Relaxed structures: Pmc21 AlGaN2(100) [wurtzite (11-20)] on R3m MoS2(0001)

3 cells of AlGaN2(100) on 10 of MoS2(0001), with [010] along [10-10]; the film is strained by +4.1% and +1.3% in the plane and −1.2% along its normal. The learned potential PET-MAD placed the film on the substrate, for up to three pairs of terminations. DFT then relaxed up to 6 Å on each side of the interface, with the rest of the substrate held and the rest of the film rigid, and the same atoms of each slab alone.

The interface (36 Al, 36 Ga, 40 Mo, 72 N and 80 S atoms), relaxed in r2SCAN+rVV10:
264
Lattice="0 5.5037 0 -15.8878 0 0 0 0 56" pbc="T T F"
S -14.301 0.926 7.422
S -11.123 0.926 7.422
S -7.946 0.926 7.422
S -4.768 0.926 7.422
S -1.591 0.926 7.422
S -12.712 3.678 7.422
S -9.535 3.678 7.422
S -6.357 3.678 7.422
S -3.18 3.678 7.422
S -0.002 3.678 7.422
Mo -12.713 0.008 8.976
Mo -9.535 0.008 8.976
Mo -6.358 0.008 8.976
Mo -3.18 0.008 8.976
Mo -0.003 0.008 8.976
Mo -14.302 2.76 8.976
Mo -11.124 2.76 8.976
Mo -7.946 2.76 8.976
Mo -4.769 2.76 8.976
Mo -1.591 2.76 8.976
S -14.301 0.927 10.53
S -11.123 0.927 10.53
S -7.946 0.927 10.53
S -4.768 0.927 10.53
S -1.591 0.927 10.53
S -12.712 3.679 10.53
S -9.535 3.679 10.53
S -6.357 3.679 10.53
S -3.179 3.679 10.53
S -0.002 3.679 10.53
S -12.71 0 13.565
S -9.533 0 13.565
S -6.355 0 13.565
S -3.178 0 13.565
S 0 0 13.565
S -14.299 2.752 13.565
S -11.121 2.752 13.565
S -7.944 2.752 13.565
S -4.766 2.752 13.565
S -1.589 2.752 13.565
Mo -12.71 1.835 15.12
Mo -9.533 1.835 15.12
Mo -6.355 1.835 15.12
Mo -3.178 1.835 15.12
Mo 0 1.835 15.12
Mo -14.299 4.586 15.12
Mo -11.121 4.586 15.12
Mo -7.944 4.586 15.12
Mo -4.766 4.586 15.12
Mo -1.589 4.586 15.12
S -12.71 0 16.675
S -9.533 0 16.675
S -6.355 0 16.675
S -3.178 0 16.675
S 0 0 16.675
S -14.299 2.752 16.675
S -11.121 2.752 16.675
S -7.944 2.752 16.675
S -4.766 2.752 16.675
S -1.589 2.752 16.675
S -12.71 1.835 19.768
S -9.533 1.835 19.768
S -6.355 1.835 19.768
S -3.178 1.835 19.768
S 0 1.835 19.768
S -14.299 4.586 19.768
S -11.121 4.586 19.768
S -7.944 4.586 19.768
S -4.766 4.586 19.768
S -1.589 4.586 19.768
Mo -14.299 0.917 21.322
Mo -11.121 0.917 21.322
Mo -7.944 0.917 21.322
Mo -4.766 0.917 21.322
Mo -1.589 0.917 21.322
Mo -12.71 3.669 21.322
Mo -9.533 3.669 21.322
Mo -6.355 3.669 21.322
Mo -3.178 3.669 21.322
Mo 0 3.669 21.322
S -12.71 1.835 22.877
S -9.533 1.835 22.877
S -6.355 1.835 22.877
S -3.178 1.835 22.877
S 0 1.835 22.877
S -14.299 4.586 22.877
S -11.121 4.586 22.877
S -7.944 4.586 22.877
S -4.766 4.586 22.877
S -1.589 4.586 22.877
S -14.33 0.899 25.849
S -6.373 3.635 25.847
S -11.098 0.923 25.899
S -7.982 0.915 25.888
S -4.744 0.893 25.855
S -1.597 0.918 25.943
S -12.702 3.639 25.854
S -9.54 3.672 25.933
S -3.157 3.659 25.919
S -0.035 3.656 25.909
Mo -14.302 2.735 27.406
Mo -4.783 2.731 27.408
Mo -12.724 5.493 27.375
Mo -6.361 5.487 27.37
Mo -11.137 2.747 27.466
Mo -7.937 2.741 27.455
Mo -1.592 2.742 27.506
Mo -15.88 5.491 27.459
Mo -9.536 5.503 27.486
Mo -3.193 5.49 27.47
S -4.82 0.895 28.945
S -12.745 3.691 28.943
S -6.339 3.683 28.95
S -14.266 0.9 28.953
S -11.183 0.899 29.01
S -7.905 0.898 29.004
S -3.239 3.645 29.028
S -15.85 3.658 29.024
S -1.576 0.894 29.063
S -9.523 3.656 29.051
N -14.954 1.428 31.676
N -9.614 1.414 31.656
N -4.329 1.467 31.691
N -12.281 3.056 31.694
N -7.004 3.094 31.683
N -1.672 3.113 31.673
Al -11.405 1.48 31.777
Al -0.861 1.509 31.777
Al -8.8 3.018 31.773
Al -3.461 3.047 31.784
Al -6.12 1.539 31.856
Al -14.071 2.984 31.858
Ga -14.167 0.417 33.111
N -12.157 0.424 33.131
Ga -8.868 0.423 33.108
Ga -3.569 0.441 33.121
N -1.569 0.445 33.143
Ga -11.514 4.085 33.118
N -9.513 4.082 33.137
Ga -6.222 4.109 33.115
N -4.214 4.104 33.135
Ga -0.924 4.105 33.117
N -6.861 0.441 33.159
N -14.805 4.085 33.16
Al -11.512 1.349 34.712
N -14.861 1.391 34.708
N -9.569 1.39 34.704
Al -6.215 1.358 34.736
N -4.274 1.401 34.716
Al -0.919 1.361 34.715
N -12.216 3.127 34.715
N -6.918 3.136 34.71
N -1.625 3.138 34.711
Al -14.158 3.169 34.736
Al -8.864 3.168 34.712
Al -3.568 3.179 34.715
Ga -14.157 0.435 36.257
N -12.146 0.449 36.255
Ga -8.866 0.434 36.255
N -6.855 0.45 36.263
Ga -3.564 0.438 36.258
N -1.554 0.454 36.256
N -14.797 4.078 36.264
Ga -11.507 4.09 36.257
N -9.498 4.074 36.255
Ga -6.213 4.093 36.257
N -4.203 4.08 36.257
Ga -0.92 4.095 36.257
N -14.867 1.4 37.808
Al -11.516 1.355 37.809
N -9.571 1.4 37.808
Al -6.22 1.355 37.809
N -4.275 1.4 37.808
Al -0.924 1.355 37.809
N -12.217 3.128 37.807
N -6.921 3.128 37.807
N -1.625 3.128 37.807
Al -14.162 3.173 37.81
Al -8.866 3.173 37.81
Al -3.571 3.173 37.81
Ga -14.168 0.434 39.361
Ga -8.872 0.434 39.361
Ga -3.576 0.434 39.361
N -12.155 0.46 39.362
N -6.859 0.46 39.362
N -1.563 0.46 39.362
N -14.802 4.068 39.362
Ga -11.521 4.095 39.36
N -9.506 4.068 39.362
Ga -6.225 4.095 39.36
N -4.21 4.068 39.362
Ga -0.929 4.095 39.36
N -14.867 1.4 40.913
Al -11.516 1.355 40.914
N -9.571 1.4 40.913
Al -6.22 1.355 40.914
N -4.275 1.4 40.913
Al -0.924 1.355 40.914
N -12.217 3.128 40.912
N -6.921 3.128 40.912
N -1.625 3.128 40.912
Al -14.162 3.173 40.914
Al -8.866 3.173 40.914
Al -3.571 3.173 40.914
Ga -14.168 0.434 42.465
Ga -8.872 0.434 42.465
Ga -3.576 0.434 42.465
N -12.155 0.46 42.467
N -6.859 0.46 42.467
N -1.563 0.46 42.467
N -14.802 4.068 42.467
Ga -11.521 4.095 42.465
N -9.506 4.068 42.467
Ga -6.225 4.095 42.465
N -4.21 4.068 42.467
Ga -0.929 4.095 42.465
N -14.876 1.397 44.015
Al -11.519 1.358 44.014
N -9.58 1.397 44.015
Al -6.223 1.358 44.014
N -4.284 1.397 44.015
Al -0.927 1.358 44.014
N -12.228 3.131 44.015
N -6.932 3.131 44.015
N -1.636 3.131 44.015
Al -14.167 3.17 44.014
Al -8.871 3.17 44.014
Al -3.575 3.17 44.014
Ga -14.169 0.427 45.543
Ga -8.873 0.427 45.543
Ga -3.578 0.427 45.543
Ga -11.521 4.101 45.542
Ga -6.226 4.101 45.542
Ga -0.93 4.101 45.542
N -12.153 0.469 45.567
N -6.857 0.469 45.567
N -1.561 0.469 45.567
N -14.8 4.06 45.566
N -9.505 4.06 45.566
N -4.209 4.06 45.566
N -14.887 1.396 47.139
N -9.591 1.396 47.139
N -4.295 1.396 47.139
N -12.239 3.133 47.139
N -6.943 3.133 47.139
N -1.647 3.133 47.139
Al -11.529 1.378 47.158
Al -6.233 1.378 47.158
Al -0.937 1.378 47.158
Al -14.176 3.151 47.157
Al -8.88 3.151 47.157
Al -3.585 3.151 47.157
Ga -14.041 0.244 48.437
Ga -8.745 0.244 48.437
Ga -3.449 0.244 48.437
Ga -11.393 4.286 48.437
Ga -6.097 4.286 48.437
Ga -0.801 4.286 48.437
N -12.218 0.433 48.607
N -6.922 0.433 48.607
N -1.626 0.433 48.607
N -14.866 4.097 48.603
N -9.57 4.097 48.603
N -4.274 4.097 48.603

The strained slab of Pmc21 AlGaN2(100) [wurtzite (11-20)] alone (36 Al, 36 Ga and 72 N atoms), relaxed in r2SCAN+rVV10:
144
Lattice="0 5.5037 0 -15.8878 0 0 0 0 30.24" pbc="T T F"
N -14.918 1.42 6.63
N -9.622 1.42 6.63
N -4.326 1.42 6.63
N -12.27 3.109 6.63
N -6.974 3.109 6.63
N -1.678 3.109 6.63
Al -11.399 1.547 6.827
Al -6.103 1.548 6.827
Al -0.807 1.547 6.827
Al -14.046 2.981 6.827
Al -8.751 2.981 6.827
Al -3.455 2.981 6.827
Ga -14.167 0.42 8.091
N -12.154 0.449 8.139
Ga -8.871 0.42 8.091
N -6.858 0.449 8.139
Ga -3.575 0.42 8.091
N -1.562 0.449 8.139
N -14.802 4.079 8.139
Ga -11.519 4.108 8.091
N -9.506 4.079 8.139
Ga -6.223 4.109 8.091
N -4.21 4.079 8.139
Ga -0.927 4.108 8.091
N -14.862 1.391 9.7
Al -11.512 1.357 9.72
N -9.567 1.391 9.7
Al -6.216 1.357 9.72
N -4.271 1.391 9.7
Al -0.92 1.357 9.72
N -12.214 3.137 9.7
N -6.918 3.137 9.7
N -1.622 3.137 9.7
Al -14.16 3.171 9.72
Al -8.864 3.171 9.72
Al -3.568 3.171 9.72
Ga -14.158 0.435 11.248
Ga -8.862 0.435 11.248
Ga -3.566 0.435 11.248
Ga -11.509 4.093 11.248
Ga -6.213 4.093 11.248
Ga -0.917 4.093 11.248
N -12.147 0.451 11.256
N -6.851 0.451 11.256
N -1.556 0.451 11.256
N -14.795 4.077 11.256
N -9.499 4.077 11.256
N -4.203 4.077 11.256
N -14.865 1.4 12.802
Al -11.514 1.355 12.804
N -9.57 1.4 12.802
Al -6.218 1.355 12.804
N -4.274 1.4 12.802
Al -0.922 1.355 12.804
N -12.215 3.128 12.802
N -6.919 3.128 12.802
N -1.623 3.128 12.802
Al -14.161 3.173 12.804
Al -8.865 3.173 12.804
Al -3.569 3.173 12.804
Ga -14.166 0.433 14.355
Ga -8.87 0.433 14.355
Ga -3.575 0.433 14.355
N -12.153 0.459 14.356
N -6.857 0.459 14.356
N -1.561 0.459 14.356
N -14.8 4.068 14.356
Ga -11.519 4.095 14.355
N -9.505 4.068 14.356
Ga -6.223 4.095 14.355
N -4.209 4.068 14.356
Ga -0.927 4.095 14.355
N -14.865 1.4 15.907
Al -11.514 1.355 15.908
N -9.57 1.4 15.907
Al -6.218 1.355 15.908
N -4.274 1.4 15.907
Al -0.922 1.355 15.908
N -12.215 3.128 15.906
N -6.919 3.128 15.906
N -1.623 3.128 15.906
Al -14.161 3.173 15.909
Al -8.865 3.173 15.909
Al -3.569 3.173 15.909
Ga -14.166 0.433 17.46
Ga -8.87 0.433 17.46
Ga -3.575 0.433 17.46
N -12.153 0.459 17.461
N -6.857 0.459 17.461
N -1.561 0.459 17.461
N -14.8 4.068 17.461
Ga -11.519 4.095 17.459
N -9.505 4.068 17.461
Ga -6.223 4.095 17.459
N -4.209 4.068 17.461
Ga -0.927 4.095 17.459
N -14.874 1.397 19.01
Al -11.517 1.358 19.009
N -9.578 1.397 19.01
Al -6.221 1.358 19.009
N -4.282 1.397 19.01
Al -0.925 1.358 19.009
N -12.226 3.131 19.009
N -6.93 3.131 19.009
N -1.634 3.131 19.009
Al -14.165 3.17 19.009
Al -8.869 3.17 19.009
Al -3.573 3.17 19.009
Ga -14.168 0.427 20.538
Ga -8.872 0.427 20.538
Ga -3.576 0.427 20.538
Ga -11.52 4.101 20.537
Ga -6.224 4.101 20.537
Ga -0.928 4.101 20.537
N -12.151 0.469 20.561
N -6.855 0.469 20.561
N -1.559 0.469 20.561
N -14.799 4.06 20.56
N -9.503 4.06 20.56
N -4.207 4.06 20.56
N -14.886 1.396 22.133
N -9.59 1.396 22.133
N -4.294 1.396 22.133
N -12.238 3.133 22.133
N -6.942 3.133 22.133
N -1.646 3.133 22.133
Al -11.528 1.378 22.152
Al -6.232 1.378 22.152
Al -0.936 1.378 22.152
Al -14.175 3.151 22.152
Al -8.879 3.151 22.152
Al -3.583 3.151 22.152
Ga -14.039 0.243 23.432
Ga -8.743 0.243 23.432
Ga -3.447 0.243 23.432
Ga -11.391 4.285 23.431
Ga -6.095 4.285 23.431
Ga -0.8 4.285 23.431
N -12.217 0.433 23.601
N -6.921 0.433 23.601
N -1.625 0.433 23.601
N -14.865 4.096 23.598
N -9.569 4.096 23.598
N -4.273 4.096 23.598

The interface (36 Al, 36 Ga, 40 Mo, 72 N and 80 S atoms), relaxed in r2SCAN+rVV10:
264
Lattice="0 5.5037 0 -15.8878 0 0 0 0 56" pbc="T T F"
S -14.301 0.926 7.34
S -11.123 0.926 7.34
S -7.946 0.926 7.34
S -4.768 0.926 7.34
S -1.591 0.926 7.34
S -12.712 3.678 7.34
S -9.535 3.678 7.34
S -6.357 3.678 7.34
S -3.18 3.678 7.34
S -0.002 3.678 7.34
Mo -12.713 0.008 8.895
Mo -9.535 0.008 8.895
Mo -6.358 0.008 8.895
Mo -3.18 0.008 8.895
Mo -0.003 0.008 8.895
Mo -14.302 2.76 8.895
Mo -11.124 2.76 8.895
Mo -7.946 2.76 8.895
Mo -4.769 2.76 8.895
Mo -1.591 2.76 8.895
S -14.301 0.927 10.448
S -11.123 0.927 10.448
S -7.946 0.927 10.448
S -4.768 0.927 10.448
S -1.591 0.927 10.448
S -12.712 3.679 10.448
S -9.535 3.679 10.448
S -6.357 3.679 10.448
S -3.179 3.679 10.448
S -0.002 3.679 10.448
S -12.71 0 13.483
S -9.533 0 13.483
S -6.355 0 13.483
S -3.178 0 13.483
S 0 0 13.483
S -14.299 2.752 13.483
S -11.121 2.752 13.483
S -7.944 2.752 13.483
S -4.766 2.752 13.483
S -1.589 2.752 13.483
Mo -12.71 1.835 15.038
Mo -9.533 1.835 15.038
Mo -6.355 1.835 15.038
Mo -3.178 1.835 15.038
Mo 0 1.835 15.038
Mo -14.299 4.586 15.038
Mo -11.121 4.586 15.038
Mo -7.944 4.586 15.038
Mo -4.766 4.586 15.038
Mo -1.589 4.586 15.038
S -12.71 0 16.593
S -9.533 0 16.593
S -6.355 0 16.593
S -3.178 0 16.593
S 0 0 16.593
S -14.299 2.752 16.593
S -11.121 2.752 16.593
S -7.944 2.752 16.593
S -4.766 2.752 16.593
S -1.589 2.752 16.593
S -12.71 1.835 19.686
S -9.533 1.835 19.686
S -6.355 1.835 19.686
S -3.178 1.835 19.686
S 0 1.835 19.686
S -14.299 4.586 19.686
S -11.121 4.586 19.686
S -7.944 4.586 19.686
S -4.766 4.586 19.686
S -1.589 4.586 19.686
Mo -14.299 0.917 21.24
Mo -11.121 0.917 21.24
Mo -7.944 0.917 21.24
Mo -4.766 0.917 21.24
Mo -1.589 0.917 21.24
Mo -12.71 3.669 21.24
Mo -9.533 3.669 21.24
Mo -6.355 3.669 21.24
Mo -3.178 3.669 21.24
Mo 0 3.669 21.24
S -12.71 1.835 22.795
S -9.533 1.835 22.795
S -6.355 1.835 22.795
S -3.178 1.835 22.795
S 0 1.835 22.795
S -14.299 4.586 22.795
S -11.121 4.586 22.795
S -7.944 4.586 22.795
S -4.766 4.586 22.795
S -1.589 4.586 22.795
S -11.136 0.895 25.794
S -7.923 0.907 25.828
S -4.782 0.91 25.829
S -1.574 0.896 25.792
S -15.86 3.672 25.827
S -12.733 3.669 25.829
S -9.518 3.651 25.788
S -6.351 3.67 25.847
S -3.192 3.658 25.788
S -14.294 0.92 25.858
Mo -11.12 2.741 27.329
Mo -1.592 2.745 27.322
Mo -9.537 5.489 27.34
Mo -3.174 5.493 27.344
Mo -14.294 2.748 27.413
Mo -7.947 2.743 27.377
Mo -4.755 2.743 27.382
Mo -12.7 5.496 27.394
Mo -6.351 5.495 27.41
Mo -0.003 5.5 27.39
S -11.094 0.926 28.899
S -7.979 0.904 28.932
S -4.736 0.908 28.945
S -1.608 0.935 28.886
S -12.673 3.653 28.944
S -9.554 3.655 28.879
S -3.147 3.659 28.891
S -0.044 3.653 28.93
S -14.292 0.905 28.974
S -6.347 3.649 28.961
N -11.791 0.336 31.77
N -6.47 0.345 31.76
N -1.188 0.307 31.78
N -14.411 4.02 31.751
N -3.852 4.025 31.77
N -9.128 4.056 31.783
Ga -13.63 0.197 31.852
Ga -8.305 0.213 31.874
Ga -3.025 0.172 31.91
Ga -10.966 4.189 31.909
Ga -5.691 4.17 31.854
Ga -0.36 4.153 31.865
N -14.445 1.322 33.203
Al -11.085 1.29 33.197
N -9.15 1.335 33.206
Al -5.785 1.287 33.195
N -3.851 1.321 33.217
Al -0.49 1.276 33.198
N -11.795 3.042 33.216
N -6.502 3.043 33.206
N -1.205 3.03 33.2
Al -13.729 3.078 33.191
Al -8.432 3.088 33.203
Al -3.141 3.073 33.196
Ga -13.714 0.344 34.786
Ga -8.419 0.35 34.792
Ga -3.12 0.343 34.802
N -11.7 0.382 34.791
N -6.405 0.383 34.79
N -1.108 0.377 34.795
N -14.35 3.981 34.786
Ga -11.065 4.02 34.802
N -9.053 3.987 34.797
Ga -5.769 4.02 34.787
N -3.755 3.981 34.791
Ga -0.475 4.014 34.787
N -14.421 1.313 36.329
Al -11.068 1.275 36.334
N -9.127 1.317 36.332
Al -5.773 1.275 36.333
N -3.832 1.315 36.334
Al -0.474 1.273 36.334
N -11.777 3.049 36.334
N -6.477 3.05 36.33
N -1.182 3.047 36.33
Al -13.718 3.089 36.331
Al -8.418 3.091 36.335
Al -3.123 3.088 36.334
Ga -13.712 0.351 37.885
N -11.699 0.377 37.886
Ga -8.416 0.351 37.885
N -6.403 0.377 37.886
Ga -3.12 0.351 37.885
N -1.107 0.377 37.886
N -14.346 3.986 37.886
Ga -11.064 4.013 37.884
N -9.05 3.986 37.886
Ga -5.768 4.013 37.884
N -3.754 3.986 37.886
Ga -0.472 4.013 37.884
N -14.411 1.318 39.437
Al -11.06 1.272 39.438
N -9.115 1.318 39.437
Al -5.764 1.272 39.438
N -3.819 1.318 39.437
Al -0.468 1.272 39.438
N -11.761 3.046 39.436
N -6.465 3.046 39.436
N -1.169 3.046 39.436
Al -13.706 3.091 39.438
Al -8.41 3.091 39.438
Al -3.114 3.091 39.438
Ga -13.712 0.351 40.989
N -11.699 0.377 40.991
Ga -8.416 0.351 40.989
N -6.403 0.377 40.991
Ga -3.12 0.351 40.989
N -1.107 0.377 40.991
N -14.346 3.986 40.991
Ga -11.064 4.013 40.989
N -9.05 3.986 40.991
Ga -5.768 4.013 40.989
N -3.754 3.986 40.991
Ga -0.472 4.013 40.989
N -14.411 1.318 42.541
Al -11.06 1.272 42.543
N -9.115 1.318 42.541
Al -5.764 1.272 42.543
N -3.819 1.318 42.541
Al -0.468 1.272 42.543
N -11.761 3.046 42.541
N -6.465 3.046 42.541
N -1.169 3.046 42.541
Al -13.706 3.091 42.543
Al -8.41 3.091 42.543
Al -3.114 3.091 42.543
Ga -13.706 0.352 44.092
N -11.695 0.37 44.09
Ga -8.41 0.352 44.092
N -6.399 0.37 44.09
Ga -3.114 0.352 44.092
N -1.103 0.37 44.09
N -14.342 3.994 44.089
Ga -11.059 4.011 44.092
N -9.046 3.994 44.089
Ga -5.763 4.011 44.092
N -3.751 3.994 44.089
Ga -0.467 4.011 44.092
N -14.409 1.307 45.644
Al -11.056 1.276 45.619
N -9.113 1.307 45.644
Al -5.761 1.276 45.619
N -3.817 1.307 45.644
Al -0.465 1.276 45.619
Al -13.705 3.087 45.619
N -11.762 3.056 45.644
Al -8.409 3.087 45.619
N -6.466 3.056 45.644
Al -3.114 3.087 45.619
N -1.17 3.056 45.644
N -11.702 0.366 47.203
N -6.406 0.366 47.203
N -1.11 0.366 47.203
N -14.351 4 47.202
Ga -11.068 4.027 47.25
N -9.055 4 47.202
Ga -5.772 4.027 47.25
N -3.759 4 47.202
Ga -0.476 4.027 47.25
Ga -13.713 0.338 47.251
Ga -8.417 0.338 47.251
Ga -3.122 0.338 47.251
Al -10.948 1.466 48.507
Al -5.652 1.466 48.507
Al -0.356 1.466 48.507
Al -13.595 2.898 48.505
Al -8.299 2.898 48.505
Al -3.003 2.898 48.505
N -14.469 1.339 48.705
N -9.173 1.339 48.705
N -3.877 1.339 48.705
N -11.82 3.026 48.706
N -6.524 3.026 48.706
N -1.228 3.026 48.706

The strained slab of Pmc21 AlGaN2(100) [wurtzite (11-20)] alone (36 Al, 36 Ga and 72 N atoms), relaxed in r2SCAN+rVV10:
144
Lattice="0 5.5037 0 -15.8878 0 0 0 0 30.24" pbc="T T F"
N -11.771 0.342 6.637
N -6.475 0.342 6.637
N -1.179 0.342 6.637
N -14.419 4.02 6.637
N -9.123 4.02 6.637
N -3.827 4.02 6.637
Ga -13.597 0.168 6.796
Ga -8.301 0.168 6.796
Ga -3.005 0.168 6.796
Ga -10.949 4.194 6.796
Ga -5.653 4.194 6.796
Ga -0.357 4.194 6.796
N -14.443 1.317 8.104
Al -11.084 1.289 8.081
N -9.147 1.317 8.104
Al -5.788 1.289 8.081
N -3.851 1.317 8.104
Al -0.492 1.289 8.081
N -11.795 3.045 8.104
N -6.499 3.045 8.104
N -1.203 3.045 8.104
Al -13.732 3.073 8.081
Al -8.436 3.073 8.081
Al -3.14 3.073 8.081
Ga -13.718 0.344 9.691
Ga -8.422 0.344 9.691
Ga -3.126 0.344 9.691
N -11.704 0.381 9.682
N -6.408 0.381 9.682
N -1.112 0.381 9.682
N -14.351 3.98 9.682
Ga -11.07 4.017 9.691
N -9.056 3.98 9.683
Ga -5.774 4.017 9.691
N -3.76 3.979 9.683
Ga -0.478 4.017 9.691
N -14.428 1.313 11.229
Al -11.073 1.273 11.226
N -9.132 1.313 11.229
Al -5.777 1.273 11.226
N -3.836 1.313 11.229
Al -0.481 1.273 11.226
N -11.78 3.047 11.229
N -6.484 3.047 11.229
N -1.188 3.047 11.229
Al -13.721 3.088 11.226
Al -8.425 3.088 11.226
Al -3.129 3.087 11.226
Ga -13.718 0.35 12.779
Ga -8.422 0.35 12.779
Ga -3.126 0.35 12.779
N -11.705 0.376 12.78
N -6.409 0.376 12.78
N -1.113 0.376 12.78
N -14.352 3.985 12.78
Ga -11.071 4.011 12.778
N -9.056 3.985 12.78
Ga -5.775 4.011 12.778
N -3.761 3.985 12.78
Ga -0.479 4.011 12.778
N -14.418 1.316 14.331
Al -11.066 1.271 14.332
N -9.122 1.316 14.331
Al -5.77 1.271 14.332
N -3.826 1.316 14.331
Al -0.474 1.271 14.332
N -11.767 3.045 14.33
N -6.471 3.045 14.33
N -1.175 3.045 14.33
Al -13.713 3.089 14.333
Al -8.417 3.089 14.333
Al -3.121 3.089 14.333
Ga -13.718 0.35 15.884
Ga -8.422 0.35 15.884
Ga -3.126 0.35 15.884
N -11.705 0.376 15.885
N -6.409 0.376 15.885
N -1.113 0.376 15.885
N -14.352 3.985 15.885
Ga -11.071 4.011 15.883
N -9.056 3.985 15.885
Ga -5.775 4.011 15.883
N -3.761 3.985 15.885
Ga -0.479 4.011 15.883
N -14.418 1.316 17.436
Al -11.066 1.271 17.437
N -9.122 1.316 17.436
Al -5.77 1.271 17.437
N -3.826 1.316 17.436
Al -0.474 1.271 17.437
N -11.767 3.045 17.435
N -6.471 3.045 17.435
N -1.175 3.045 17.435
Al -13.713 3.089 17.437
Al -8.417 3.089 17.437
Al -3.121 3.089 17.437
Ga -13.712 0.351 18.986
N -11.701 0.369 18.984
Ga -8.416 0.351 18.986
N -6.406 0.369 18.984
Ga -3.12 0.351 18.986
N -1.11 0.369 18.984
N -14.349 3.993 18.983
Ga -11.065 4.01 18.986
N -9.053 3.993 18.983
Ga -5.769 4.01 18.986
N -3.757 3.993 18.983
Ga -0.473 4.01 18.986
N -14.416 1.306 20.538
Al -11.063 1.275 20.513
N -9.12 1.306 20.538
Al -5.767 1.275 20.513
N -3.824 1.306 20.538
Al -0.471 1.275 20.513
Al -13.712 3.086 20.513
N -11.768 3.054 20.538
Al -8.416 3.086 20.513
N -6.472 3.054 20.538
Al -3.12 3.086 20.513
N -1.176 3.054 20.538
Ga -13.72 0.336 22.145
Ga -8.424 0.336 22.145
Ga -3.128 0.336 22.145
N -11.708 0.364 22.097
N -6.412 0.364 22.097
N -1.116 0.364 22.097
N -14.357 3.998 22.097
Ga -11.074 4.026 22.144
N -9.061 3.998 22.097
Ga -5.778 4.026 22.144
N -3.765 3.998 22.097
Ga -0.482 4.026 22.144
Al -10.954 1.464 23.401
Al -5.658 1.464 23.401
Al -0.362 1.464 23.401
Al -13.601 2.897 23.4
Al -8.305 2.897 23.4
Al -3.009 2.897 23.4
N -14.475 1.338 23.599
N -9.179 1.338 23.599
N -3.883 1.338 23.599
N -11.826 3.025 23.601
N -6.53 3.025 23.601
N -1.234 3.025 23.601
